Crystal record: MgCdZnMoO6 (R3)

This crystal was derived from Mg2ZnWO6 (R3; itself a constructed crystal) by replacing 50% of the Mg by Cd in an ordered pattern, then replacing W by Mo.

We optimised the atoms and lattice with plane-wave r2SCAN in our DFT code, keeping the symmetry. We then ran the hybrid HSE06 (our DFT code) on the result. For comparison we relaxed it with PBEsol (our DFT code) and the machine-learned potential SevenNet-l3i5.

Computing times, on virtual CPUs of a shared AMD EPYC server
Method | k-points | One run
r2SCAN (our DFT code) | 6×6×6 | 58 s on 1 CPU
PBEsol (our DFT code) | 6×6×6 | 40 s on 1 CPU
r2SCAN+D3(BJ)-ATM (our DFT code) | 6×6×6 | 44 s on 1 CPU
DD-RSH-CAM (VASP) | 3×3×3 | not given
HSE06 (our DFT code) | 3×3×3 | 42 s on 1 CPU
SevenNet-l3i5 | n/a | under 1 s on 1 CPU
One run is the wall time to compute the 10-atom cell from scratch, at fixed geometry with those k-points, plus any analysis of its bands, orbitals and charges, which differs between methods. One run of DD-RSH-CAM (VASP) leaves out the run for its permittivity. Semilocal runs correct the energies, forces and stresses of HSE06 (our DFT code) for a coarse k-mesh, and a single run's time leaves them out.

The HSE06 k-mesh is coarse, which can put its gap about 0.05 eV off.

Property | Method and value
Band gap (eV) | r2SCAN gives 2.34, HSE06 gives 3.37, PBEsol gives 2.00
Formation energy (eV/atom) | r2SCAN gives −2.001, PBEsol gives −1.843
Volume per atom (Å³) | r2SCAN gives 11.20, PBEsol gives 11.16, SevenNet-l3i5 gives 11.75
Mean static permittivity | r2SCAN gives 24.2, PBEsol gives 25.8
Bulk modulus (GPa) | PBEsol gives 134, SevenNet-l3i5 gives 123
Harmonic-mean hole mass (m_e) | r2SCAN gives 2.02, HSE06 gives 2.07, PBEsol gives 2.08

In r2SCAN the gap is indirect; the valence edge is mainly O p. The hybrid DD-RSH-CAM in the program VASP disagrees on the band gap, giving 4.33 eV.

At 0 K, r2SCAN finds no imaginary vibration at the zone centre.

data_MgCdZnMoO6
_symmetry_space_group_name_H-M 'R3'
_symmetry_Int_Tables_number 146
_cell_length_a 5.271
_cell_length_b 5.271
_cell_length_c 13.961
_cell_angle_alpha 90
_cell_angle_beta 90
_cell_angle_gamma 120
loop_
_atom_site_label
_atom_site_fract_x
_atom_site_fract_y
_atom_site_fract_z
O1 0.3616 0.0458 0.2189
O2 0.5995 0.0053 0.0586
Cd1 0 0 0.014
Mg1 0 0 0.2902
Zn1 0 0 0.5324
Mo1 0 0 0.7924

Mg has 6 O at 2.05 to 2.16 Å; Zn has 3 O at 1.95 Å; Cd has 6 O at 2.21 to 2.38 Å.